Relaxed crystal structures

NaCo3Ru4O12 (Im-3), relaxed in r2SCAN:
{"group": "Im-3", "cell": {"a": 7.389}, "sites": [["Na", "2a", 0, 0, 0], ["Co", "6b", 0, 0.5, 0.5], ["Ru", "8c", 0.25, 0.25, 0.25], ["O", "24g", 0, 0.1756, 0.3168]]}

KCo3Ru4O12 (Im-3), relaxed in r2SCAN:
{"group": "Im-3", "cell": {"a": 7.421}, "sites": [["K", "2a", 0, 0, 0], ["Co", "6b", 0, 0.5, 0.5], ["Ru", "8c", 0.25, 0.25, 0.25], ["O", "24g", 0, 0.1776, 0.3193]]}

CaFe3Tc4O12 (Im-3), relaxed in r2SCAN:
{"group": "Im-3", "cell": {"a": 7.576}, "sites": [["Ca", "2a", 0, 0, 0], ["Fe", "6b", 0, 0.5, 0.5], ["Tc", "8c", 0.25, 0.25, 0.25], ["O", "24g", 0, 0.1783, 0.3032]]}
